Relaxed structures from a DFT study of these cases:
- atomic P on the Al(111) surface; 2.0 P atoms/nm²
- subsurface interstitial P under the Al(111) surface; 2.0 P atoms/nm²

They can include metastable forms, forms that only their symmetry keeps from distorting, and reference structures, such as a clean host or a free molecule. Many lattices were held, and may come from another functional. Learned potentials proposed many of the starting structures, and made any amorphous part.

A slab (42 Al and 1 P atoms), relaxed in rev-vdW-DF2 with the first 14 atoms held:
43
Lattice="7.553 0 0 -3.7765 6.5411 0 0 0 25.2" pbc="T T F"
Al 4.316 0.623 5.5
Al -0.54 1.557 5.5
Al 2.158 2.492 5.5
Al 4.856 3.426 5.5
Al 0 4.361 5.5
Al 2.697 5.295 5.5
Al -2.158 6.23 5.5
Al 5.935 0.311 7.831
Al 1.079 1.246 7.831
Al 3.776 2.18 7.831
Al -1.079 3.115 7.831
Al 1.618 4.049 7.831
Al 4.316 4.984 7.831
Al -0.54 5.918 7.831
Al -0.001 0.003 10.127
Al 2.7 0.933 10.145
Al 5.393 1.867 10.145
Al 0.54 2.804 10.148
Al 3.233 3.735 10.131
Al -1.617 4.669 10.131
Al 1.076 5.608 10.145
Al 4.312 0.618 12.54
Al -0.552 1.55 12.528
Al 2.165 2.483 12.53
Al 4.837 3.414 12.532
Al 0 4.367 12.53
Al 2.699 5.311 12.531
Al -2.146 6.214 12.53
Al 1.091 1.243 14.82
Al -1.086 3.096 14.821
Al 1.609 4.053 14.821
Al 4.315 4.978 14.808
Al 5.912 0.318 14.907
Al 3.777 2.149 14.907
Al -0.518 5.926 14.906
Al 0.542 2.797 17.202
Al 3.243 3.766 17.165
Al -1.649 4.654 17.166
Al -3.748 6.511 17.165
Al 2.591 0.962 17.274
Al 5.48 1.939 17.275
Al 1.104 5.49 17.273
P 4.317 0.616 18.85

A slab (42 Al and 1 P atoms), relaxed in rev-vdW-DF2 with the first 14 atoms held:
43
Lattice="7.553 0 0 -3.7765 6.5411 0 0 0 25.2" pbc="T T F"
Al 4.316 0.623 5.5
Al -0.54 1.557 5.5
Al 2.158 2.492 5.5
Al 4.856 3.426 5.5
Al 0 4.361 5.5
Al 2.697 5.295 5.5
Al -2.158 6.23 5.5
Al 5.935 0.311 7.831
Al 1.079 1.246 7.831
Al 3.776 2.18 7.831
Al -1.079 3.115 7.831
Al 1.618 4.049 7.831
Al 4.316 4.984 7.831
Al -0.54 5.918 7.831
Al 7.549 -0.001 10.145
Al 2.701 0.928 10.127
Al 5.398 1.865 10.147
Al 0.535 2.803 10.127
Al 3.241 3.742 10.127
Al -1.617 4.67 10.136
Al 1.081 5.611 10.147
Al 4.306 0.621 12.515
Al -0.528 1.567 12.515
Al 2.162 2.494 12.523
Al 4.877 3.42 12.525
Al 0.001 4.376 12.523
Al 2.71 5.283 12.514
Al -2.165 6.218 12.523
Al 1.068 1.25 14.841
Al 3.785 2.169 14.84
Al 1.632 4.057 14.837
Al 5.937 0.309 14.851
Al -1.064 3.108 14.864
Al 4.307 4.98 14.865
Al -0.532 5.935 14.866
Al 2.635 0.945 17.192
Al 5.392 2.001 17.197
Al 0.584 2.86 17.193
Al 3.266 3.678 17.191
Al 0.985 5.539 17.2
Al -3.665 6.492 17.2
Al -1.615 4.679 17.274
P 5.935 0.322 18.769

A slab (42 Al and 1 P atoms), relaxed in rev-vdW-DF2 with the first 14 atoms held:
43
Lattice="7.553 0 0 -3.7765 6.5411 0 0 0 25.2" pbc="T T F"
Al 4.316 0.623 5.5
Al -0.54 1.557 5.5
Al 2.158 2.492 5.5
Al 4.856 3.426 5.5
Al 0 4.361 5.5
Al 2.697 5.295 5.5
Al -2.158 6.23 5.5
Al 5.935 0.311 7.831
Al 1.079 1.246 7.831
Al 3.776 2.18 7.831
Al -1.079 3.115 7.831
Al 1.618 4.049 7.831
Al 4.316 4.984 7.831
Al -0.54 5.918 7.831
Al 0.009 0.006 10.136
Al 2.705 0.941 10.131
Al 5.396 1.876 10.129
Al 0.543 2.799 10.131
Al -1.625 4.673 10.118
Al 1.093 5.603 10.113
Al 3.24 3.736 10.16
Al -0.033 4.358 12.446
Al 4.338 0.592 12.475
Al -0.557 1.55 12.505
Al 2.162 2.474 12.52
Al 4.852 3.429 12.529
Al 2.722 5.299 12.503
Al -2.153 6.224 12.511
Al 1.528 4.094 14.71
Al 1.078 1.232 14.827
Al 3.84 2.126 14.788
Al 5.949 0.288 14.927
Al -1.083 3.107 14.91
Al 4.338 5.003 14.913
Al -0.513 5.946 14.887
P 2.88 3.491 16.632
Al 2.796 0.964 17.215
Al 0.531 2.785 17.221
Al -1.44 4.721 17.218
Al 0.1 0.138 17.266
Al 5.402 1.95 17.345
Al 1.232 5.611 17.346
Al 3.835 4.332 18.737

A slab (42 Al and 1 P atoms), relaxed in rev-vdW-DF2 with the first 14 atoms held:
43
Lattice="7.553 0 0 -3.7765 6.5411 0 0 0 25.2" pbc="T T F"
Al 4.316 0.623 5.5
Al -0.54 1.557 5.5
Al 2.158 2.492 5.5
Al 4.856 3.426 5.5
Al 0 4.361 5.5
Al 2.697 5.295 5.5
Al -2.158 6.23 5.5
Al 5.935 0.311 7.831
Al 1.079 1.246 7.831
Al 3.776 2.18 7.831
Al -1.079 3.115 7.831
Al 1.618 4.049 7.831
Al 4.316 4.984 7.831
Al -0.54 5.918 7.831
Al 0.008 0.006 10.138
Al 2.689 0.913 10.131
Al 5.357 1.861 10.076
Al 0.538 2.817 10.14
Al 3.26 3.783 10.057
Al -1.617 4.67 10.13
Al 1.077 5.629 10.128
Al 2.322 2.573 12.319
Al -0.669 1.514 12.39
Al 4.911 3.389 12.523
Al 0.031 4.342 12.469
Al -2.156 6.17 12.534
Al 4.277 0.614 12.6
Al 2.67 5.298 12.564
P 0.986 1.829 14.184
Al 4.245 4.72 14.799
Al -0.456 5.71 14.842
Al -1.115 3.017 14.924
Al 6.018 0.216 15.018
Al 1.631 4.041 15.044
Al 3.681 1.957 15.056
Al 1.24 0.402 15.997
Al 5.509 1.848 17.335
Al -1.547 4.653 17.338
Al 3.287 3.767 17.377
Al 1.109 5.6 17.438
Al 0.606 2.764 17.614
Al 2.833 1.064 18.022
Al 7.518 0.009 18.265

A slab (42 Al and 1 P atoms), relaxed in rev-vdW-DF2 with the first 14 atoms held:
43
Lattice="7.553 0 0 -3.7765 6.5411 0 0 0 25.2" pbc="T T F"
Al 4.316 0.623 5.5
Al -0.54 1.557 5.5
Al 2.158 2.492 5.5
Al 4.856 3.426 5.5
Al 0 4.361 5.5
Al 2.697 5.295 5.5
Al -2.158 6.23 5.5
Al 5.935 0.311 7.831
Al 1.079 1.246 7.831
Al 3.776 2.18 7.831
Al -1.079 3.115 7.831
Al 1.618 4.049 7.831
Al 4.316 4.984 7.831
Al -0.54 5.918 7.831
Al 0.001 0 10.131
Al 2.701 0.941 10.126
Al 5.388 1.868 10.124
Al 0.543 2.802 10.117
Al 3.24 3.733 10.123
Al -1.621 4.671 10.115
Al 1.078 5.61 10.117
Al 4.323 0.628 12.507
Al -0.553 1.56 12.504
Al 2.157 2.486 12.504
Al 4.851 3.436 12.497
Al 0.002 4.361 12.481
Al 2.702 5.285 12.505
Al -2.151 6.241 12.506
P 3.788 2.188 14.668
Al 5.912 0.341 14.829
Al 1.11 1.245 14.825
Al -1.106 3.115 14.812
Al 1.636 4.021 14.819
Al 4.292 4.945 14.832
Al -0.532 5.94 14.812
Al 2.678 0.894 17.117
Al 5.439 1.89 17.127
Al 7.546 0.008 17.23
Al 0.556 2.811 17.191
Al 3.195 3.787 17.156
Al -1.636 4.661 17.191
Al 1.06 5.631 17.193
Al 3.771 2.155 19.26

A slab (42 Al and 1 P atoms), relaxed in rev-vdW-DF2 with the first 14 atoms held:
43
Lattice="7.553 0 0 -3.7765 6.5411 0 0 0 25.2" pbc="T T F"
Al 4.316 0.623 5.5
Al -0.54 1.557 5.5
Al 2.158 2.492 5.5
Al 4.856 3.426 5.5
Al 0 4.361 5.5
Al 2.697 5.295 5.5
Al -2.158 6.23 5.5
Al 5.935 0.311 7.831
Al 1.079 1.246 7.831
Al 3.776 2.18 7.831
Al -1.079 3.115 7.831
Al 1.618 4.049 7.831
Al 4.316 4.984 7.831
Al -0.54 5.918 7.831
Al 2.699 0.936 10.119
Al 5.399 1.869 10.135
Al 0.546 2.81 10.125
Al 3.231 3.734 10.125
Al -1.615 4.668 10.117
Al 1.084 5.601 10.123
Al 3.776 6.539 10.113
Al 4.321 0.602 12.5
Al -0.528 1.559 12.511
Al 2.171 2.492 12.51
Al 4.848 3.423 12.506
Al 0 4.346 12.502
Al 2.692 5.296 12.495
Al -2.161 6.223 12.48
P 1.64 4.095 14.67
Al 5.924 0.276 14.824
Al 1.096 1.269 14.823
Al 3.767 2.195 14.822
Al -1.018 3.113 14.835
Al 4.295 4.971 14.81
Al -0.525 5.889 14.806
Al 3.276 3.716 17.112
Al 1.029 5.607 17.116
Al 2.676 0.919 17.188
Al 5.382 1.834 17.224
Al 0.509 2.715 17.166
Al -1.608 4.644 17.182
Al 3.753 6.487 17.194
Al 1.646 4.055 19.259

A slab (42 Al and 1 P atoms), relaxed in rev-vdW-DF2 with the first 14 atoms held:
43
Lattice="7.553 0 0 -3.7765 6.5411 0 0 0 25.2" pbc="T T F"
Al 4.316 0.623 5.5
Al -0.54 1.557 5.5
Al 2.158 2.492 5.5
Al 4.856 3.426 5.5
Al 0 4.361 5.5
Al 2.697 5.295 5.5
Al -2.158 6.23 5.5
Al 5.935 0.311 7.831
Al 1.079 1.246 7.831
Al 3.776 2.18 7.831
Al -1.079 3.115 7.831
Al 1.618 4.049 7.831
Al 4.316 4.984 7.831
Al -0.54 5.918 7.831
Al 2.689 0.934 10.106
Al 5.4 1.871 10.092
Al 0.545 2.812 10.142
Al 3.241 3.742 10.116
Al -1.626 4.669 10.138
Al 1.064 5.611 10.122
Al -3.772 6.538 10.137
Al 4.323 0.662 12.493
Al -0.559 1.547 12.496
Al 2.174 2.477 12.527
Al 4.841 3.418 12.489
Al -0.01 4.374 12.48
Al 2.695 5.295 12.5
Al -2.138 6.248 12.513
Al 1.076 1.211 14.837
Al -1.085 3.101 14.813
Al 1.621 4.053 14.782
Al 4.323 4.915 14.798
Al -0.521 5.943 14.819
Al 5.99 0.263 14.869
P 4.117 2.006 15.052
Al 3.148 3.628 17.012
Al 0.515 2.73 17.137
Al -1.518 4.653 17.073
Al 2.708 0.891 17.208
Al 1.09 5.599 17.217
Al 3.765 6.465 17.251
Al 5.364 1.887 17.443
Al 4.469 4.394 19.245

A slab (42 Al and 1 P atoms), relaxed in rev-vdW-DF2 with the first 14 atoms held:
43
Lattice="7.553 0 0 -3.7765 6.5411 0 0 0 25.2" pbc="T T F"
Al 4.316 0.623 5.5
Al -0.54 1.557 5.5
Al 2.158 2.492 5.5
Al 4.856 3.426 5.5
Al 0 4.361 5.5
Al 2.697 5.295 5.5
Al -2.158 6.23 5.5
Al 5.935 0.311 7.831
Al 1.079 1.246 7.831
Al 3.776 2.18 7.831
Al -1.079 3.115 7.831
Al 1.618 4.049 7.831
Al 4.316 4.984 7.831
Al -0.54 5.918 7.831
Al 0.003 0 10.113
Al 2.705 0.935 10.118
Al 5.399 1.877 10.126
Al 0.547 2.813 10.124
Al 3.226 3.736 10.131
Al -1.624 4.664 10.15
Al 1.063 5.618 10.125
Al -0.009 4.402 12.437
Al 2.671 5.286 12.443
Al 4.334 0.696 12.534
Al -0.517 1.59 12.459
Al 2.196 2.495 12.549
Al 4.842 3.437 12.532
Al -2.15 6.267 12.473
Al 5.932 0.32 14.794
Al -1.133 3.158 14.81
Al 4.254 4.976 14.764
Al -0.5 6.055 14.798
Al 1.08 1.257 14.897
Al 1.572 3.993 14.852
Al 3.227 3.577 16.94
Al -1.627 4.944 16.951
Al 6.294 1.678 17.11
Al 1.115 5.827 17.228
Al 1.618 1.221 17.575
P 4.028 1.609 18.172
Al 0.28 3.516 18.367
Al 3.734 5.799 18.419
Al 5.159 3.574 19.229

A slab (42 Al and 1 P atoms), relaxed in rev-vdW-DF2 with the first 14 atoms held:
43
Lattice="7.553 0 0 -3.7765 6.5411 0 0 0 25.2" pbc="T T F"
Al 4.316 0.623 5.5
Al -0.54 1.557 5.5
Al 2.158 2.492 5.5
Al 4.856 3.426 5.5
Al 0 4.361 5.5
Al 2.697 5.295 5.5
Al -2.158 6.23 5.5
Al 5.935 0.311 7.831
Al 1.079 1.246 7.831
Al 3.776 2.18 7.831
Al -1.079 3.115 7.831
Al 1.618 4.049 7.831
Al 4.316 4.984 7.831
Al -0.54 5.918 7.831
Al -0.003 0.007 10.115
Al 2.692 0.939 10.126
Al 5.393 1.881 10.117
Al 0.552 2.813 10.144
Al 3.233 3.73 10.125
Al 1.062 5.624 10.134
Al -1.625 4.658 10.151
Al 2.703 5.275 12.434
Al 4.303 0.652 12.508
Al -0.559 1.585 12.47
Al 4.832 3.411 12.549
Al -0.001 4.361 12.466
Al -2.166 6.22 12.464
Al 2.185 2.464 12.573
Al 5.976 0.291 14.757
Al -1.075 3.146 14.849
Al 1.683 4.084 14.819
Al 4.323 4.984 14.846
Al -0.51 5.953 14.776
Al 1.043 1.215 14.866
P 4.827 1.84 16.304
Al 2.664 0.907 17.092
Al 0.742 2.82 17.132
Al 3.295 3.696 17.055
Al -1.353 4.765 17.149
Al 1.224 5.845 17.218
Al -3.69 6.465 17.726
Al 5.993 2.216 18.392
Al 4.591 4.382 19.337
